Relaxed surfaces of TmVO3 (Pnma)

Miller indices refer to the conventional cell with roughly a = 5.6 Å, b = 7.5 Å, c = 5.2 Å. A slab's termination, or an adsorbate's site, needn't be the most stable one. Unless it was free, the lattice is the bulk crystal's, which may come from another functional.

A (121) slab (36 O, 12 Tm and 12 V atoms, net moment 24 μB), relaxed in r2SCAN:
60
Lattice="7.6527 0 0 -0.6346 10.6686 0 0 0 22.9068" pbc="T T F"
O 6.771 8.974 7.739
O 3.747 1.65 7.879
O 3.961 6.955 7.946
O -0.151 3.324 7.953
O 1.971 5.005 8.194
Tm 1.948 2.726 8.628
Tm 5.606 2.675 8.729
V -0.353 10.323 8.716
V 4.089 0.042 8.777
V 0.137 5.034 8.751
V 3.757 5.324 8.777
O 1.659 9.922 8.835
O 6.071 0.52 8.916
Tm 5.764 7.631 9.033
Tm 2.164 7.809 9.034
O 5.78 5.162 9.221
O 0.226 6.912 9.534
O 3.58 3.562 9.819
O 4.121 8.927 9.812
O 0.947 1.35 9.937
O 0.635 4.15 10.449
O 3.154 6.337 10.367
O -0.564 9.485 10.522
O 3.899 0.725 10.605
O 6.022 2.531 10.831
Tm 5.991 0.093 11.159
O 5.782 7.166 11.436
Tm 1.349 10.655 11.359
V 0.317 2.491 11.453
V 4.144 2.491 11.453
Tm 6.304 4.996 11.548
V 0 7.826 11.453
V 3.826 7.826 11.453
O 1.871 8.485 11.471
Tm 2.296 4.89 11.748
O 2.265 2.451 12.076
O 4.388 4.257 12.301
O 0.564 6.166 12.385
O 0 0.833 12.458
O 4.498 9.314 12.54
O 7.34 3.633 12.97
O 4.707 1.42 13.088
O 3.532 6.724 13.095
O -0.226 8.739 13.372
O 1.873 10.489 13.686
Tm 5.489 7.842 13.873
Tm 1.888 8.02 13.874
O 2.216 4.462 13.991
V 4.198 4.94 14.13
O 5.994 5.729 14.072
V 3.895 10.327 14.13
Tm 2.681 2.308 14.178
V 0.353 5.328 14.19
V -0.137 10.617 14.156
Tm 6.339 2.256 14.279
O 5.682 10.646 14.713
O 0.785 1.658 14.954
O 4.54 3.332 15.028
O 3.691 8.696 14.96
O 0.882 6.677 15.168

A (121) slab with Cl added as an adsorbate (1 Cl, 36 O, 12 Tm and 12 V atoms, net moment 23 μB), relaxed in r2SCAN with the first 35 atoms held:
61
Lattice="7.6527 0 0 -0.6346 10.6686 0 0 0 22.9068" pbc="T T F"
O 6.771 8.974 6.489
O 3.747 1.65 6.629
O -0.151 3.324 6.703
O 3.961 6.955 6.696
O 1.971 5.005 6.944
Tm 1.948 2.726 7.378
V 4.089 0.042 7.527
Tm 5.606 2.675 7.479
V 0.137 5.034 7.501
V 3.757 5.324 7.527
V -0.353 10.323 7.466
O 1.659 9.922 7.585
O 6.071 0.52 7.666
Tm 5.764 7.631 7.783
Tm 2.164 7.809 7.784
O 5.78 5.162 7.971
O 0.226 6.912 8.284
O 3.58 3.562 8.569
O 4.121 8.927 8.562
O 0.947 1.35 8.687
O 3.154 6.337 9.117
O 0.635 4.15 9.199
O -0.564 9.485 9.272
O 3.899 0.725 9.355
O 6.022 2.531 9.581
Tm 5.991 0.093 9.909
Tm 1.349 10.655 10.109
V 0.317 2.491 10.203
V 4.144 2.491 10.203
O 5.782 7.166 10.186
V 0 7.826 10.203
V 3.826 7.826 10.203
O 1.871 8.485 10.221
Tm 6.304 4.996 10.298
Tm 2.296 4.89 10.498
O 2.282 2.446 10.845
O 4.38 4.276 11.018
O 0.577 6.171 11.124
O 0.012 0.826 11.181
O 4.467 9.337 11.288
O 7.312 3.619 11.732
O 3.536 6.754 11.832
O 4.69 1.399 11.873
O -0.204 8.749 12.072
O 1.855 10.463 12.383
Tm 5.526 7.915 12.598
Tm 1.876 8.049 12.589
O 2.214 4.489 12.743
O 6.014 5.799 12.74
V 4.215 5.026 12.821
V 0.354 5.353 12.927
V 3.874 10.369 12.932
V -0.117 10.639 12.869
Tm 2.703 2.339 13.027
Tm 6.321 2.256 13.085
O 5.733 10.543 13.346
O 0.754 1.663 13.67
O 4.622 3.503 13.694
O 3.686 8.738 13.655
O 0.864 6.713 13.892
Cl 3.963 0.893 14.941

A (121) slab with Cl added as an adsorbate (1 Cl, 36 O, 12 Tm and 12 V atoms, net moment 23 μB), relaxed in r2SCAN with the first 35 atoms held:
61
Lattice="7.6527 0 0 -0.6346 10.6686 0 0 0 22.9068" pbc="T T F"
O 6.771 8.974 6.489
O 3.747 1.65 6.629
O -0.151 3.324 6.703
O 3.961 6.955 6.696
O 1.971 5.005 6.944
Tm 1.948 2.726 7.378
V 4.089 0.042 7.527
Tm 5.606 2.675 7.479
V 0.137 5.034 7.501
V 3.757 5.324 7.527
V -0.353 10.323 7.466
O 1.659 9.922 7.585
O 6.071 0.52 7.666
Tm 5.764 7.631 7.783
Tm 2.164 7.809 7.784
O 5.78 5.162 7.971
O 0.226 6.912 8.284
O 3.58 3.562 8.569
O 4.121 8.927 8.562
O 0.947 1.35 8.687
O 3.154 6.337 9.117
O 0.635 4.15 9.199
O -0.564 9.485 9.272
O 3.899 0.725 9.355
O 6.022 2.531 9.581
Tm 5.991 0.093 9.909
Tm 1.349 10.655 10.109
V 0.317 2.491 10.203
V 4.144 2.491 10.203
O 5.782 7.166 10.186
V 0 7.826 10.203
V 3.826 7.826 10.203
O 1.871 8.485 10.221
Tm 6.304 4.996 10.298
Tm 2.296 4.89 10.498
O 2.263 2.461 10.815
O 4.394 4.278 11.023
O -0.014 0.864 11.222
O 0.601 6.143 11.205
O 4.504 9.302 11.282
O 4.698 1.398 11.8
O 7.339 3.638 11.775
O 3.527 6.745 11.886
O -0.224 8.665 12.003
O 1.867 10.492 12.372
O 2.213 4.425 12.697
Tm 5.477 7.888 12.678
V 0.351 5.264 12.832
O 6.025 5.74 12.766
Tm 1.821 8.03 12.794
Tm 2.666 2.273 12.919
V 4.229 4.932 12.853
V 3.864 10.313 12.85
Tm 6.353 2.143 13.007
V -0.104 10.546 12.984
O 5.659 10.565 13.374
O 0.77 1.669 13.688
O 4.562 3.327 13.72
O 3.671 8.712 13.721
O 0.906 6.377 13.938
Cl 0.479 9.221 14.886
